Relaxed surfaces of CaNiGe2O6 (C2/c)

Miller indices refer to the conventional cell with roughly a = 10.1 Å, b = 8.9 Å, c = 5.4 Å, beta = 105.1°. A slab's termination, or an adsorbate's site, needn't be the most stable one. Unless it was free, the lattice is the bulk crystal's, which may come from another functional.

A (110) slab (8 Ca, 16 Ge, 8 Ni and 48 O atoms), relaxed in r2SCAN+U:
80
Lattice="5.4139 0 0 2.6821 13.221 0 0 0 27.9533" pbc="T T F"
O 3.337 1.808 7.503
O 4.678 8.418 7.503
O 4.799 5.387 8.048
O 6.14 11.997 8.048
Ni 4.068 3.469 8.171
Ni 5.409 10.08 8.171
Ge 3.115 0.428 8.47
Ge 4.456 7.038 8.47
O 5.784 2.938 8.88
O 7.125 9.548 8.88
O 1.53 0.282 9.347
O 2.871 6.892 9.347
Ca 1.212 4.942 9.482
Ca 2.553 11.553 9.482
O 4.283 0.606 9.919
Ge 0.396 1.57 9.911
O 3.064 3.553 9.87
O 5.624 7.217 9.919
Ge 1.738 8.181 9.911
O 4.405 10.163 9.87
O 5.099 4.85 11.446
O 6.44 11.46 11.446
O 0.859 1.87 11.542
Ge 3.568 3.921 11.475
O 2.2 8.481 11.542
Ge 4.909 10.531 11.475
O 2.386 5.241 11.839
O 3.727 11.851 11.839
Ca 2.728 0.609 11.948
Ca 4.069 7.219 11.948
O 3.63 2.659 12.653
O 4.971 9.269 12.653
Ge 6.293 5.082 12.798
Ge 7.634 11.692 12.798
O 4.519 0.024 13.381
Ni 5.421 1.881 13.399
O 5.86 6.634 13.381
Ni 6.762 8.491 13.399
O 0.935 3.726 13.86
O 2.276 10.336 13.86
O 1.797 1.097 14.093
O 3.138 7.707 14.093
Ni 2.725 2.942 14.554
O 3.627 4.799 14.572
Ni 4.066 9.552 14.554
O 4.968 11.409 14.572
Ge 3.194 6.351 15.155
Ge 4.535 12.962 15.155
O 4.516 2.164 15.301
O 5.857 8.774 15.301
Ca 5.417 4.214 16.006
Ca 6.758 10.824 16.006
O 1.687 6.193 16.114
O 3.028 12.803 16.114
O 1.873 2.952 16.411
O 3.214 9.563 16.411
Ge 4.577 0.902 16.478
O 4.388 6.584 16.507
Ge 5.918 7.512 16.478
O 5.729 13.194 16.507
Ge 2.335 3.253 18.042
O 3.862 4.216 18.034
Ge 3.676 9.863 18.042
O 5.203 10.827 18.035
O 5.082 1.27 18.083
O 6.423 7.88 18.083
Ca 2.861 6.491 18.471
Ca 4.202 13.101 18.471
O 1.201 4.541 18.606
O 2.542 11.152 18.606
O 2.362 1.885 19.073
O 3.703 8.495 19.073
Ge 5.031 4.395 19.483
Ge 6.372 11.005 19.483
Ni 4.077 1.353 19.782
Ni 5.418 7.964 19.782
O 4.687 6.047 19.905
O 6.028 12.657 19.905
O 4.809 3.015 20.45
O 6.15 9.625 20.45

A (11-1) slab (12 Ca, 24 Ge, 12 Ni and 72 O atoms), relaxed in r2SCAN+U:
120
Lattice="10.136 0 0 1.4591 10.3295 0 0 0 28.1846" pbc="T T F"
O 9.802 0.474 7.878
O 5.464 5.638 7.878
O 2.371 1.469 8.088
O 8.169 6.633 8.088
O 8.213 4.042 8.16
O 3.874 9.207 8.16
Ni 8.943 2.238 8.314
Ni 4.605 7.403 8.314
Ge 1.256 0.109 8.44
O 2.41 4.496 8.368
Ge 7.054 5.274 8.44
O 8.208 9.661 8.368
O 5.557 2.524 9.037
Ge 1.981 2.96 8.951
O 1.219 7.689 9.037
Ge 7.778 8.125 8.952
Ca 4.382 0.264 9.069
Ca 10.18 5.429 9.069
O 10.426 3.014 9.355
O 6.088 8.179 9.356
Ca 4.378 4.505 9.627
Ca 10.176 9.67 9.627
O 8.203 1.621 10.025
O 3.864 6.786 10.025
O 0.829 0.3 10.293
Ge 6.483 1.9 10.344
O 6.626 5.465 10.293
Ge 2.144 7.064 10.344
O 3.053 2.609 10.359
O 8.851 7.774 10.359
O 5.746 0.449 10.927
O 1.408 5.614 10.927
Ni 9.679 2.466 11.161
Ni 5.341 7.631 11.161
O 9.071 4.407 11.267
O 4.733 9.571 11.267
Ge 7.403 4.578 11.625
Ge 3.064 9.743 11.625
O 6.436 3.102 11.689
O 2.098 8.267 11.689
Ge 2.791 2.875 12.084
Ge 8.589 8.04 12.084
O 1.101 3.117 12.346
O 3.84 4.325 12.35
O 6.898 8.281 12.346
O 9.637 9.49 12.35
Ni 10.506 5.143 12.569
Ni 6.168 10.308 12.569
O 8.809 1.854 12.875
O 4.47 7.018 12.875
O 3.638 1.694 12.996
O 9.435 6.859 12.996
O 1.268 0.002 13.271
O 7.066 5.167 13.271
Ge 7.882 0.528 13.449
Ge 3.544 5.693 13.449
O 6.214 0.749 13.825
Ca 5.413 2.967 13.834
O 1.875 5.914 13.825
Ca 11.21 8.132 13.834
Ca 0.385 2.198 14.351
O 9.72 4.415 14.36
Ca 6.182 7.363 14.351
O 5.381 9.58 14.36
Ge 8.052 4.637 14.736
Ge 3.713 9.802 14.736
O 4.529 5.163 14.913
O 10.327 10.327 14.913
O 2.16 3.47 15.189
O 7.958 8.635 15.189
O 7.125 3.311 15.309
O 2.786 8.476 15.309
Ni 5.428 0.022 15.615
Ni 1.089 5.187 15.615
O 1.958 0.84 15.835
O 4.697 2.048 15.839
O 7.756 6.004 15.835
O 10.495 7.213 15.839
Ge 3.006 2.289 16.1
Ge 8.804 7.454 16.1
O 9.497 2.063 16.496
O 5.159 7.227 16.496
Ge 8.531 0.587 16.56
Ge 4.192 5.751 16.56
O 6.862 0.758 16.917
O 2.524 5.923 16.918
Ni 6.255 2.698 17.023
Ni 1.916 7.863 17.023
O 10.188 4.716 17.258
O 5.849 9.88 17.258
O 2.744 2.555 17.826
Ge 9.451 3.265 17.84
O 8.542 7.72 17.826
Ge 5.112 8.43 17.84
O 4.969 4.864 17.891
O 10.766 10.029 17.891
O 7.731 3.544 18.159
O 3.392 8.708 18.159
Ca 1.419 0.659 18.558
Ca 7.217 5.824 18.558
O 5.507 2.151 18.829
O 1.169 7.316 18.829
O 10.376 2.64 19.147
Ca 1.415 4.9 19.115
O 6.038 7.805 19.147
Ca 7.213 10.065 19.115
Ge 3.817 2.204 19.233
Ge 9.614 7.369 19.233
Ge 4.541 5.056 19.745
Ge 10.339 10.22 19.745
O 3.387 0.669 19.816
O 9.185 5.833 19.816
Ni 6.99 2.927 19.87
Ni 2.652 8.092 19.87
O 7.721 1.123 20.025
O 3.382 6.288 20.025
O 3.426 3.696 20.096
O 9.224 8.861 20.096
O 6.131 4.691 20.307
O 1.793 9.856 20.307

A (22-1) slab (16 Ca, 32 Ge, 16 Ni and 96 O atoms), relaxed in r2SCAN+U with the first 68 atoms held:
160
Lattice="12.7133 0 0 -5.7758 12.1913 0 0 0 26.655" pbc="T T F"
O 0.65 4.326 11.088
O -2.238 10.421 11.088
Ca 0.867 1.996 11.368
O 3.077 2.815 11.369
Ge 5.89 4.471 11.355
Ca -2.021 8.091 11.368
O 0.189 8.91 11.369
Ge 3.002 10.567 11.355
O 5.272 0.824 11.511
O 2.384 6.92 11.511
Ni 2.602 4.815 11.581
Ni -0.286 10.911 11.581
Ge 10.512 1.08 11.675
Ge 7.624 7.176 11.675
Ge -0.687 5.015 11.94
Ge -3.575 11.111 11.94
Ni 7.224 1.281 12.034
Ni 4.336 7.376 12.034
O 4.553 5.272 12.103
O 1.665 11.367 12.103
O 6.748 3.281 12.246
Ca 8.958 4.1 12.247
O 3.861 9.377 12.246
Ca 6.07 10.196 12.247
Ge 3.936 1.625 12.259
Ge 1.048 7.72 12.259
O 9.175 1.77 12.526
O 6.287 7.866 12.526
O 2.608 0.479 12.713
O -0.28 6.575 12.713
O 11.84 0.547 12.786
O 8.952 6.643 12.786
O -1.545 4.044 13.064
O -4.433 10.139 13.064
O 2.126 4.886 13.591
O -0.762 10.982 13.591
O 4.342 2.287 13.869
O 0.861 2.355 13.942
O 1.455 8.383 13.869
O -2.027 8.451 13.942
O 7.007 1.064 14.129
O 4.119 7.16 14.129
Ge -0.467 1.21 14.396
Ca 4.336 4.83 14.408
O 6.546 5.649 14.409
Ge -3.355 7.305 14.396
Ca 1.448 10.926 14.408
O 3.658 11.745 14.409
Ni 8.958 1.554 14.621
O 8.741 3.658 14.552
Ni 6.07 7.649 14.621
O 5.853 9.754 14.552
Ge 1.268 3.915 14.715
Ge -1.62 10.01 14.715
Ge 5.67 1.754 14.98
Ge 2.782 7.85 14.98
O 10.91 2.01 15.143
Ni 10.693 4.115 15.074
O 8.022 8.106 15.143
Ni 7.805 10.211 15.074
O 0.392 0.02 15.286
Ca 2.602 0.839 15.287
Ge 7.404 4.459 15.3
O -2.496 6.115 15.286
Ca -0.286 6.935 15.287
Ge 4.516 10.555 15.3
O -0.069 4.604 15.567
O -2.957 10.7 15.567
O 4.96 5.605 7.621
O 2.072 11.7 7.621
O 3.8 2.914 7.875
O 7.322 2.909 7.911
O 0.912 9.009 7.875
O 4.434 9.005 7.911
O 9.979 1.48 8.166
Ca 7.183 5.248 8.217
O 7.091 7.576 8.166
Ca 4.295 11.343 8.217
O 9.446 6.074 8.31
O 6.558 12.17 8.31
O -1.009 4.031 8.493
O -3.897 10.127 8.493
Ge 4.191 4.52 8.64
Ge 1.303 10.616 8.64
Ge 2.669 1.905 8.695
Ni 11.782 1.935 8.679
Ge -0.219 8.001 8.695
Ni 8.894 8.03 8.679
O 3.449 0.445 8.928
Ge 8.596 2.25 8.877
O 0.561 6.541 8.928
Ge 5.708 8.346 8.877
Ca 5.811 1.413 9.035
O 1.102 2.476 8.99
Ca 2.923 7.508 9.035
O -1.786 8.572 8.99
Ni 0.78 4.556 9.109
Ni -2.108 10.651 9.109
Ge 10.349 4.888 9.18
Ge 7.462 10.984 9.18
O 2.729 5.028 9.447
O -0.158 11.124 9.447
O 9.17 3.723 9.822
O 5.412 3.824 9.776
O 6.282 9.818 9.822
O 2.524 9.92 9.776
O 7.782 1.253 10.08
O 4.894 7.348 10.08
O 11.459 2.059 10.627
O 8.571 8.155 10.627
O -1.851 5.679 10.737
O -4.739 11.775 10.737
O 7.237 5.608 10.915
O 4.349 11.704 10.915
O 6.057 3.322 15.74
O 3.169 9.417 15.74
O 2.432 3.251 15.918
O -0.456 9.346 15.918
O 4.723 0.775 16.028
O 1.835 6.871 16.028
O 8.4 1.582 16.575
O 5.512 7.678 16.575
O 4.124 5.207 16.833
O 1.236 11.303 16.833
O 7.882 5.106 16.879
O 4.994 11.202 16.879
O 10.565 3.902 17.208
O 7.677 9.998 17.208
Ge 2.945 4.042 17.475
Ni -0.199 4.374 17.546
Ge 0.057 10.138 17.475
Ni -3.087 10.47 17.546
Ca 10.371 1.422 17.62
Ca 7.483 7.517 17.62
O 2.366 0.359 17.665
O 0.02 2.389 17.727
O -0.521 6.454 17.665
O -2.868 8.485 17.727
Ge 7.586 0.584 17.778
Ge 4.698 6.68 17.778
Ge 0.8 0.93 17.96
Ni 4.4 0.9 17.976
Ge 9.104 4.41 18.015
Ge -2.088 7.025 17.96
Ni 1.513 6.995 17.976
Ge 6.216 10.506 18.015
O 1.59 4.899 18.162
O -1.298 10.994 18.162
O 3.848 2.856 18.345
O 0.961 8.952 18.345
Ca 6.111 3.682 18.438
Ca 3.223 9.778 18.438
O 6.203 1.354 18.489
O 3.315 7.45 18.489
O 5.973 6.021 18.744
O 3.085 12.117 18.744
O 9.494 6.016 18.78
O 6.606 12.112 18.78
O 8.334 3.325 19.034
O 5.446 9.421 19.034

A (010) slab (8 Ca, 16 Ge, 8 Ni and 48 O atoms), relaxed in r2SCAN+U:
80
Lattice="5.4139 0 0 2.6821 9.761 0 0 0 33.112" pbc="T T F"
O 5.123 1.437 7.516
O 5.68 8.324 7.516
Ca 1.353 0 8.025
Ge 4.464 2.158 8.891
Ge 6.339 7.603 8.891
O 4.329 3.87 9.125
O 6.473 5.891 9.125
O 2.828 1.459 9.371
Ni 2.695 4.88 9.361
O 2.561 8.302 9.371
O 5.539 1.41 10.206
O 5.264 8.351 10.206
Ni 5.401 4.88 10.64
Ge 1.719 2.043 10.687
O 1.719 3.783 10.694
O 3.67 5.978 10.694
Ge 3.67 7.718 10.687
Ca 4.06 0 11.608
O 4.522 3.592 12.006
O 6.281 6.169 12.006
O 2.221 1.29 12.142
O 3.168 8.471 12.142
Ca 2.695 4.88 12.607
Ge 4.972 2.791 13.45
Ge 5.831 6.97 13.45
Ni 1.353 0 13.511
O 4.988 1.062 13.513
O 5.815 8.699 13.513
O 1.084 3.503 14.055
O 4.305 6.258 14.055
O 3.787 3.508 14.624
O 7.016 6.253 14.624
Ni 4.06 0 15.094
O 2.28 1.052 15.11
O 3.109 8.709 15.11
Ge 2.267 2.778 15.217
Ge 3.122 6.983 15.217
Ca 5.401 4.88 16.103
O 4.923 1.341 16.42
O 5.88 8.42 16.42
O 1.832 3.54 16.693
O 3.557 6.221 16.693
Ca 1.353 0 17.01
Ge 4.488 2.103 17.896
Ge 6.315 7.658 17.896
O 4.475 3.829 18.003
Ni 2.695 4.88 18.018
O 6.328 5.932 18.003
O 2.968 1.373 18.488
O 2.421 8.388 18.488
O 5.671 1.378 19.057
O 5.132 8.383 19.057
O 1.767 3.818 19.6
Ni 5.401 4.88 19.601
O 3.622 5.943 19.6
Ge 1.783 2.089 19.663
Ge 3.606 7.672 19.663
Ca 4.06 0 20.505
O 4.533 3.59 20.971
O 6.27 6.171 20.971
O 2.233 1.288 21.107
O 3.156 8.473 21.107
Ca 2.695 4.88 21.504
O 5.035 1.097 22.419
Ge 5.036 2.837 22.426
Ge 5.767 6.924 22.426
O 5.767 8.664 22.419
Ni 1.353 0 22.473
O 1.216 3.47 22.907
O 4.173 6.291 22.907
O 3.927 3.421 23.742
O 6.876 6.34 23.742
Ni 4.06 0 23.752
O 2.425 1.011 23.988
O 2.964 8.75 23.988
Ge 2.291 2.723 24.222
Ge 3.098 7.038 24.222
Ca 5.401 4.88 25.088
O 1.632 3.443 25.597
O 3.757 6.318 25.597

A (101) slab (12 Ca, 24 Ge, 12 Ni and 72 O atoms), relaxed in r2SCAN+U with the first 48 atoms held:
120
Lattice="8.9173 0 0 0 12.6815 0 0 0 29.2225" pbc="T T F"
O 0.267 4.539 11.867
O 4.192 10.88 11.867
Ge 5.339 2.186 12.492
Ge 8.037 8.527 12.492
Ge 0.88 3.011 12.563
Ge 3.578 9.352 12.563
O 4.726 0.658 13.189
O 8.65 6.999 13.189
O 2.358 3.325 13.378
O 2.101 9.666 13.378
O 5.263 6.306 13.531
O 8.113 12.647 13.531
O 5.263 3.504 13.608
Ni 3.676 4.905 13.569
Ca 7.158 4.905 13.569
O 8.113 9.845 13.608
Ni 0.782 11.246 13.569
Ca 6.218 11.246 13.569
O 2.101 0.144 13.761
O 2.358 6.485 13.761
O 8.65 2.811 13.95
O 4.726 9.152 13.95
Ge 3.578 0.458 14.576
Ge 8.037 1.283 14.647
Ge 0.88 6.799 14.576
Ge 5.339 7.624 14.647
O 0.267 5.271 15.272
O 4.192 11.612 15.272
O 6.559 1.597 15.462
O 6.817 7.937 15.462
O 3.654 4.578 15.615
O 0.804 10.919 15.615
O 3.654 1.776 15.691
Ca 1.759 3.177 15.653
Ni 5.241 3.177 15.653
O 0.804 8.117 15.691
Ca 2.699 9.518 15.653
Ni 8.135 9.518 15.653
O 6.559 4.757 15.844
O 6.817 11.098 15.844
O 0.267 1.083 16.034
O 4.192 7.423 16.034
Ge 8.037 5.071 16.659
Ge 3.578 5.896 16.73
Ge 5.339 11.411 16.659
Ge 0.88 12.237 16.73
O 8.65 3.543 17.356
O 4.726 9.884 17.356
O 6.996 5.936 8.127
O 6.374 12.274 8.131
O 4.781 3.949 9.073
Ge 5.737 5.439 9.118
O 8.592 10.291 9.074
Ge 7.636 11.78 9.12
Ca 6.086 1.661 9.36
O 8.05 3.357 9.4
Ca 7.288 7.999 9.359
O 5.324 9.698 9.4
O 8.499 0.569 9.538
O 4.873 6.908 9.538
Ni 0.657 2.215 9.586
Ni 3.801 8.555 9.586
O 2.007 3.577 9.663
O 2.448 9.914 9.659
O 4.342 0.029 9.92
O 0.115 6.37 9.92
Ge 8.288 4.861 10.224
Ge 5.087 11.202 10.222
Ge 3.527 3.836 10.378
Ge 0.93 10.175 10.377
O 6.573 5.216 10.819
O 6.801 11.557 10.821
O 4.125 2.369 11.188
O 0.334 8.708 11.189
Ca 2.78 0.23 11.517
Ni 8.238 0.36 11.54
O 0.89 1.659 11.493
O 3.637 5.195 11.481
Ca 1.678 6.57 11.516
Ni 5.138 6.7 11.54
O 3.568 8 11.493
O 0.822 11.536 11.48
O 6.801 1.85 11.656
O 6.575 8.189 11.656
O 2.116 6.232 17.567
O 2.342 12.574 17.567
O 5.349 0.081 17.729
Ni 3.779 1.382 17.682
Ca 7.239 1.512 17.706
O 5.28 2.886 17.741
O 8.027 6.422 17.729
Ni 0.68 7.722 17.682
Ca 6.137 7.852 17.706
O 8.095 9.227 17.743
O 4.792 5.713 18.034
O 8.583 12.055 18.034
O 2.345 2.866 18.403
O 2.116 9.206 18.401
Ge 5.39 4.246 18.845
Ge 7.987 10.588 18.845
Ge 0.629 3.221 18.999
Ge 3.83 9.561 19
O 8.803 1.712 19.302
O 4.576 8.053 19.303
O 6.911 4.505 19.56
Ni 8.26 5.867 19.637
O 6.469 10.85 19.564
Ni 5.117 12.209 19.637
O 4.044 1.174 19.685
O 0.418 7.513 19.685
O 0.867 4.725 19.822
O 3.593 11.066 19.823
Ca 1.629 0.083 19.864
Ca 2.832 6.42 19.863
Ge 3.18 2.643 20.104
Ge 1.281 8.984 20.102
O 0.325 10.473 20.149
O 4.136 4.132 20.15
O 1.921 2.146 21.095
O 2.543 8.49 21.091

A (011) slab (12 Ca, 24 Ge, 12 Ni and 72 O atoms), relaxed in r2SCAN+U with the first 46 atoms held:
120
Lattice="10.1228 0 0 -1.4344 10.333 0 0 0 28.7785" pbc="T T F"
Ni 8.33 7.82 11.742
Ge 1.064 2.807 11.811
O -0.532 6.141 12.015
O 2.725 2.981 12.258
Ni 3.986 1.303 12.532
Ge 1.128 6.315 12.463
Ge 5.408 6.454 12.7
O 4.07 10.258 12.787
O 4.787 4.869 12.917
Ca 9.047 0.46 13.026
O 1.517 7.986 13.045
O 7.069 6.759 13.071
O -0.041 2.916 13.211
O 7.295 2.358 13.315
Ca 8.33 4.815 13.5
O 4.303 7.622 13.481
O 8.874 8.848 13.455
O 2.467 0.406 13.609
O 1.75 5.35 13.739
Ge 0.411 9.153 13.826
Ni 3.268 3.972 13.994
Ge 4.691 9.292 14.063
O 4.529 2.294 14.268
O 6.351 9.466 14.511
Ge 6.19 2.468 14.715
Ni 7.612 7.788 14.784
Ge 0.347 2.607 14.953
O 9.131 6.41 15.039
O 9.848 1.021 15.17
O 2.007 2.912 15.324
O 6.578 4.138 15.298
Ca 2.551 6.945 15.278
O 3.586 9.402 15.463
O 0.799 8.844 15.568
O 9.364 3.774 15.733
O 3.812 5.001 15.708
Ca 3.268 0.967 15.753
O 6.094 6.891 15.862
O 6.811 1.502 15.992
Ge 5.472 5.306 16.078
Ni 8.33 0.124 16.247
Ge -0.37 5.445 16.316
O 8.156 8.779 16.52
O 1.29 5.619 16.763
Ni 2.551 3.94 17.037
Ge -0.306 8.953 16.968
O 0.957 3.045 7.465
O 5.725 7.642 8.26
Ni 4.199 8.646 8.373
Ca 9.589 1.801 8.522
O 8.543 4.035 8.566
O 1.274 0.256 8.72
Ge 1.979 3.531 8.679
O 2.689 5.179 8.711
Ca 8.938 8.463 8.691
O 7.241 10.053 8.742
O 6.313 2.19 8.765
O 0.12 6.494 8.904
O 2.544 8.088 9.003
Ge 6.955 3.728 9.1
O 5.692 4.959 9.09
Ge 1.773 6.563 9.29
O 3.298 2.698 9.373
Ni 4.718 1.335 9.626
Ge 6.133 6.614 9.567
O 4.514 9.936 9.783
O 7.806 6.757 10.001
Ni 9.21 5.231 10.056
Ge 6.257 10.053 10.14
O 0.72 3.757 10.334
Ge 1.729 0.039 10.364
O 3.418 0.262 10.806
Ca 3.978 4.373 10.781
O -0.257 8.763 10.773
O 8.017 1.328 10.935
O 7.4 4 11.002
O 5.012 6.786 10.961
O 2.209 6.327 11.058
O 0.67 1.149 11.344
O 5.177 2.329 11.308
Ca 3.176 8.676 11.298
O 6.77 9.088 11.487
Ge 6.855 2.436 11.604
Ge 4.026 9.324 17.175
O 4.111 2.672 17.292
O 1.522 0.278 17.435
Ca 7.704 3.084 17.48
O 5.704 9.432 17.471
O 8.672 5.433 17.721
O 4.298 0.099 17.844
O 5.869 4.974 17.818
O 3.481 7.76 17.776
O 8.897 1.165 17.973
O 1.014 2.997 18.005
Ca 6.903 7.387 17.998
Ge 0.464 1.388 18.414
O 0.038 8.003 18.444
Ge 4.624 1.707 18.638
Ni 1.671 6.529 18.722
O 3.075 5.002 18.778
O 6.367 1.824 18.995
Ni 7.597 0.092 19.153
Ge 4.748 5.146 19.212
O 7.583 9.062 19.406
Ge 9.108 5.197 19.489
O 5.189 6.801 19.688
Ge 3.926 8.031 19.679
O 8.337 3.672 19.775
O 0.638 5.266 19.874
O 3.64 1.707 20.036
O 4.567 9.571 20.013
O 0.919 1.17 20.059
Ca 1.943 3.297 20.088
O 8.192 6.581 20.068
Ge 8.902 8.229 20.099
O 2.338 7.725 20.212
Ca 1.292 9.959 20.255
Ni 6.682 3.114 20.405
O 5.157 4.118 20.519
O -0.199 8.715 21.314

A (31-1) slab (16 Ca, 32 Ge, 16 Ni and 96 O atoms), relaxed in r2SCAN+U with the first 54 atoms held:
160
Lattice="10.4321 0 0 3.3952 15.1532 0 0 0 26.5185" pbc="T T F"
O 10.347 0.595 11.378
O 12.045 8.171 11.378
O 7.854 4.528 11.476
O 9.551 12.104 11.476
Ni 6.947 6.381 11.659
Ni 8.645 13.958 11.659
O 4.306 0.64 11.828
O 6.003 8.217 11.828
Ge 10.708 2.303 11.86
Ge 12.405 9.88 11.86
O 2.731 5 12.285
O 4.428 12.576 12.285
Ca 3.904 7.39 12.509
Ca 5.602 14.967 12.509
O 6.756 2.017 12.615
Ge 4.332 4.203 12.57
O 10.369 5.457 12.631
O 8.454 9.594 12.615
Ge 6.029 11.779 12.57
O 12.067 13.034 12.631
O 1.76 2.12 12.701
O 5.373 5.559 12.717
O 3.458 9.696 12.701
O 7.071 13.136 12.717
Ca 8.226 0.187 12.823
Ge 7.798 3.374 12.762
Ca 9.923 7.763 12.823
Ge 9.495 10.951 12.762
O 9.399 2.577 13.047
O 11.097 10.153 13.047
Ge 1.422 5.274 13.472
O 7.824 6.936 13.505
Ge 3.12 12.85 13.472
O 9.522 14.513 13.505
Ni 5.182 1.195 13.673
Ni 6.88 8.772 13.673
O 4.276 3.049 13.856
O 5.974 10.625 13.856
O 1.782 6.982 13.955
O 3.48 14.558 13.955
O 7.538 4.135 14.359
O 9.235 11.711 14.359
O 3.347 0.491 14.457
O 5.044 8.068 14.457
Ni 2.44 2.344 14.64
Ni 4.138 9.921 14.64
O 1.496 4.18 14.808
Ge 7.898 5.843 14.841
O 3.194 11.757 14.808
Ge 9.596 13.419 14.841
O 8.655 0.963 15.266
O 10.353 8.54 15.266
Ca 9.829 3.353 15.49
Ca 11.526 10.93 15.49
O 4.714 7.328 7.494
O 6.412 14.905 7.494
O 11.09 4.289 7.696
O 12.787 11.865 7.696
O 9.363 7.201 7.923
O 11.06 14.778 7.923
Ni 2.21 1.303 7.978
Ni 3.908 8.879 7.978
Ge 10.1 5.618 8.222
Ge 11.798 13.195 8.222
O 0.342 1.134 8.47
O 4.464 4.549 8.466
O 2.04 8.711 8.47
O 6.161 12.126 8.466
Ni 9.818 2.897 8.785
Ge 4.834 6.201 8.798
Ni 11.516 10.473 8.784
Ge 6.532 13.777 8.798
O 8.832 4.657 8.966
O 10.53 12.234 8.966
O 5.656 1.503 9.288
O 7.354 9.079 9.288
Ge 7.184 0.564 9.407
Ge 8.881 8.141 9.407
O 8.236 1.944 9.535
Ca 6.642 3.885 9.482
O 9.933 9.52 9.535
Ca 8.339 11.461 9.482
O 2.844 1.984 9.628
Ca 2.483 4.272 9.598
O 11.258 6.159 9.596
O 4.542 9.561 9.628
Ca 4.181 11.849 9.598
O 12.956 13.736 9.596
Ge 1.938 7.534 9.744
Ge 3.635 15.111 9.744
O 6.276 6.179 9.76
O 7.973 13.756 9.76
O 3.449 6.66 10.011
O 5.147 14.237 10.011
Ge 4.352 1.715 10.468
O 10.706 3.422 10.537
Ge 6.049 9.291 10.468
O 12.404 10.999 10.537
Ni 9.617 5.182 10.831
O 8.831 7.096 10.819
Ni 11.314 12.759 10.831
O 10.529 14.672 10.819
O 4.636 3.415 11.001
O 6.334 10.991 11.002
Ge 10.262 0.219 15.515
Ge 11.96 7.795 15.515
O 9.443 5.709 15.561
O 11.141 13.286 15.561
O 0.875 1.555 15.651
O 5.933 1.567 15.679
O 3.966 5.492 15.704
O 2.573 9.132 15.651
O 7.631 9.143 15.679
O 5.663 13.069 15.703
Ge 4.941 6.918 15.774
Ge 6.638 14.495 15.774
O 6.591 6.172 16.062
O 8.288 13.748 16.062
Ca 5.429 3.721 16.228
Ca 7.126 11.297 16.224
Ge 7.424 1.341 16.509
Ni 2.28 4.714 16.537
Ge 9.122 8.918 16.509
Ni 3.978 12.291 16.536
O 3.248 2.917 16.708
O 4.945 10.493 16.706
O 1.518 6.672 16.862
O 3.216 14.249 16.862
O 8.118 2.932 16.994
O 9.814 10.51 16.994
O 10.946 4.122 17.271
O 12.644 11.699 17.271
O 2.769 0.016 17.375
Ni 10.078 6.011 17.407
O 4.469 7.592 17.376
Ni 11.777 13.587 17.407
O 7.48 0.209 17.784
O 9.179 7.786 17.785
Ge 3.125 1.737 18.011
Ge 4.822 9.315 18.01
Ca 7.103 6.905 18.392
Ca 8.801 14.478 18.394
Ge 8.081 3.835 18.593
O 6.396 4.205 18.603
O 8.765 5.431 18.647
Ge 9.779 11.412 18.594
O 8.095 11.787 18.604
O 10.466 13.008 18.649
Ca 2.489 6.998 18.848
Ca 4.188 14.575 18.849
O 4.492 1.33 18.919
O 1.569 1.984 18.92
Ge 11.125 3.604 18.944
O 6.192 8.91 18.917
O 3.267 9.561 18.919
Ge 12.822 11.181 18.943
O 9.494 3.016 19.451
O 1.66 4.97 19.468
O 11.191 10.591 19.45
O 3.358 12.547 19.468
